Relaxed point defects in CaTa4O11 (P6322)

Each is one defect in a periodic cell, named by the atoms that it adds and removes. Nearby atoms may have rearranged, and its site needn't be the most stable one. Unless it was free, the lattice is the bulk crystal's, which may come from another functional.

V in place of one Ta atom (Ca14O154Ta55V, charge -1, atomic moments summing to 0.9 μB), relaxed in r2SCAN:
224
Lattice="-6.2216 0 12.2868 -9.3324 -5.388 -12.2868 -3.1108 -16.1641 0" pbc="T T T"
O -10.947 -19.546 -10.361
O -11.863 -15.878 -10.369
O -11.44 -13.111 -10.375
Ca -12.452 -17.979 -9.223
Ta -12.452 -14.372 -9.222
Ca -9.342 -12.565 -9.226
Ta -9.354 -8.962 -9.213
O -13.983 -19.522 -8.064
O -10.33 -18.521 -8.082
O -13.044 -15.871 -8.068
O -10.862 -14.12 -8.062
O -9.927 -10.478 -8.056
O -7.747 -8.725 -8.066
O -10.365 -7.717 -8.052
O -6.78 -5.131 -8.099
O -12.457 -17.966 -6.592
O -9.349 -12.574 -6.562
O -6.228 -7.189 -6.555
O -12.457 -7.177 -6.543
Ta -13.57 -19.623 -6.15
Ta -10.46 -18.111 -6.19
O -8.579 -17.498 -6.162
Ta -13.335 -16.168 -6.151
O -10.883 -16.172 -6.16
Ta -7.352 -8.839 -6.151
O -8.572 -6.719 -6.154
Ta -7.101 -5.394 -6.166
O -8.571 -4.067 -6.185
O -8.584 -14.843 -6.144
Ta -10.464 -14.238 -6.146
Ta -13.57 -12.704 -6.145
Ta -7.355 -12.709 -6.145
O -11.693 -12.095 -6.146
Ta -10.224 -10.773 -6.146
O -7.771 -10.776 -6.145
O -11.686 -9.441 -6.137
Ta -10.461 -7.32 -6.129
O -10.874 -5.387 -6.138
O -12.457 -14.369 -5.732
O -9.343 -8.977 -5.721
O -6.234 -3.6 -5.749
O -10.87 -18.229 -4.256
O -13.462 -19.231 -4.236
O -13.034 -16.462 -4.241
O -6.831 -16.456 -4.233
O -10.367 -13.828 -4.231
O -13.97 -12.827 -4.227
O -7.763 -12.826 -4.231
O -9.933 -11.063 -4.229
O -13.444 -8.417 -4.212
O -7.245 -8.439 -4.231
O -10.856 -7.411 -4.219
O -4.64 -7.436 -4.224
O -6.818 -5.683 -4.245
O -13.004 -5.645 -4.187
O -4.154 -3.052 -4.238
Ta -12.441 -17.971 -3.087
Ca -12.457 -14.373 -3.066
Ca -6.256 -14.372 -3.063
Ta -9.357 -12.57 -3.07
Ca -9.35 -8.984 -3.066
Ta -6.237 -7.184 -3.074
Ca -6.248 -3.598 -3.085
Ta -3.146 -1.806 -3.073
Ca -15.557 -19.777 -2.993
Ta -12.429 -7.136 -3.016
O -11.441 -19.218 -1.923
O -14.054 -18.208 -1.937
O -11.865 -16.461 -1.933
O -5.677 -16.466 -1.92
O -14.556 -13.832 -1.91
O -8.371 -13.838 -1.922
O -10.956 -12.794 -1.916
O -4.739 -12.806 -1.924
O -14.969 -11.06 -1.918
O -8.755 -11.071 -1.92
O -11.441 -8.455 -1.927
O -5.227 -8.445 -1.915
O -14.058 -7.392 -1.929
O -7.83 -7.428 -1.92
O -5.659 -5.681 -1.916
O -2.143 -3.067 -1.929
O -4.745 -2.045 -1.919
O -11.783 -5.703 -1.817
O -6.288 -14.368 -0.453
O -15.608 -19.835 -0.4
O -12.455 -14.347 -0.42
O -15.565 -8.96 -0.44
O -9.338 -8.98 -0.419
O -3.109 -8.984 -0.415
O -6.246 -3.614 -0.416
Ta -17.572 -19.659 0.004
Ta -14.46 -18.198 -0.022
O -16.323 -17.512 -0.019
O -10.139 -17.515 0.005
O -13.997 -16.189 -0.013
Ta -11.618 -16.161 -0.01
O -7.811 -16.176 0.001
Ta -5.408 -16.167 0.002
O -16.323 -14.868 0.001
O -10.113 -14.876 -0.007
O -4.001 -14.772 0.014
Ta -14.455 -14.281 0.001
Ta -8.266 -14.237 0.002
Ta -5.124 -12.75 0.003
Ta -11.36 -12.641 -0.002
O -7.011 -12.107 0.007
O -13.212 -12.047 0.007
Ta -14.689 -10.751 0.007
Ta -8.479 -10.778 0.004
O -4.691 -10.792 0.001
Ta -2.241 -10.801 -0.001
O -10.905 -10.736 0.005
O -13.221 -9.406 0.022
O -7.002 -9.447 0.004
Ta -5.111 -8.866 -0.004
Ta -11.345 -8.741 0.012
Ta -14.453 -7.289 -0.002
Ta -8.222 -7.335 0.003
Ta -1.992 -7.301 -0.001
O -10.146 -6.81 0.033
O -3.87 -6.704 -0.009
O -14.322 -5.389 -0.003
V -11.392 -5.393 -0.001
O -7.885 -5.393 0.009
Ta -5.333 -5.388 0.001
O -1.567 -5.369 0.005
O -3.891 -4.052 -0.002
O -10.146 -3.976 -0.036
Ta -8.234 -3.444 0.008
Ta -1.996 -3.41 0.002
Ta -5.146 -1.946 0
O -0.884 -1.394 -0.006
O -12.464 -17.961 0.421
O -15.552 -12.573 0.41
O -9.361 -12.572 0.425
O -3.127 -12.589 0.435
O -6.223 -7.18 0.41
O -12.493 -7.1 0.4
O -3.17 -1.805 0.451
O -11.783 -5.075 1.815
O -14.552 -18.487 1.922
O -11.87 -15.867 1.92
O -5.682 -15.873 1.927
O -14.052 -14.125 1.912
O -7.852 -14.132 1.92
O -11.454 -13.097 1.912
O -5.257 -13.103 1.931
O -14.983 -10.47 1.921
O -8.757 -10.484 1.925
O -10.944 -8.732 1.934
O -4.714 -8.73 1.913
O -14.593 -7.696 1.919
O -8.325 -7.727 1.926
O -5.654 -5.094 1.915
O -7.84 -3.354 1.928
O -1.623 -3.356 1.93
O -5.249 -2.333 1.925
Ta -15.537 -19.804 3.01
Ca -12.447 -7.165 2.994
Ca -12.46 -17.954 3.066
Ta -12.451 -14.363 3.062
Ta -6.255 -14.368 3.076
Ca -9.349 -12.567 3.073
Ta -9.343 -8.981 3.076
Ca -6.235 -7.183 3.072
Ta -6.234 -3.591 3.085
Ca -3.141 -1.799 3.08
O -13.038 -15.865 4.227
O -10.86 -14.119 4.226
O -13.469 -13.109 4.226
O -7.259 -13.11 4.236
O -9.924 -10.483 4.237
O -7.752 -8.736 4.238
O -10.35 -7.715 4.23
O -4.131 -7.722 4.227
O -6.817 -5.098 4.237
O -10.853 -3.37 4.215
O -4.65 -3.335 4.247
O -7.241 -2.328 4.236
O -6.835 -15.873 4.251
O -12.456 -17.961 5.719
O -9.348 -12.573 5.732
O -6.231 -7.183 5.727
Ta -13.338 -16.167 6.139
O -10.881 -16.163 6.143
Ta -10.465 -14.23 6.145
O -11.692 -12.105 6.145
O -5.466 -12.107 6.142
O -11.691 -9.452 6.144
O -5.468 -9.453 6.141
Ta -10.458 -7.323 6.144
O -10.875 -5.391 6.144
O -8.576 -4.058 6.146
Ta -10.461 -3.456 6.125
Ta -7.108 -16.158 6.164
O -8.58 -14.836 6.163
Ta -7.353 -12.713 6.158
Ta -10.227 -10.777 6.153
O -7.766 -10.778 6.16
Ta -7.347 -8.844 6.153
O -8.573 -6.715 6.155
Ta -7.11 -5.386 6.154
O -4.66 -5.382 6.161
Ta -4.237 -3.444 6.181
Ta -7.35 -1.931 6.152
O -5.466 -1.321 6.182
O -12.461 -14.368 6.558
O -6.231 -14.365 6.552
O -9.344 -8.98 6.569
O -6.235 -3.587 6.583
O -10.37 -13.832 8.06
O -7.755 -12.837 8.069
O -9.933 -11.071 8.064
O -7.239 -8.437 8.065
O -6.814 -5.677 8.068
O -7.767 -2.039 8.06
Ta -9.357 -12.585 9.223
Ca -9.342 -8.982 9.224
Ta -6.222 -7.179 9.226
Ca -6.226 -3.576 9.222
O -8.375 -13.854 10.373
O -8.76 -11.079 10.37
O -7.824 -7.426 10.371
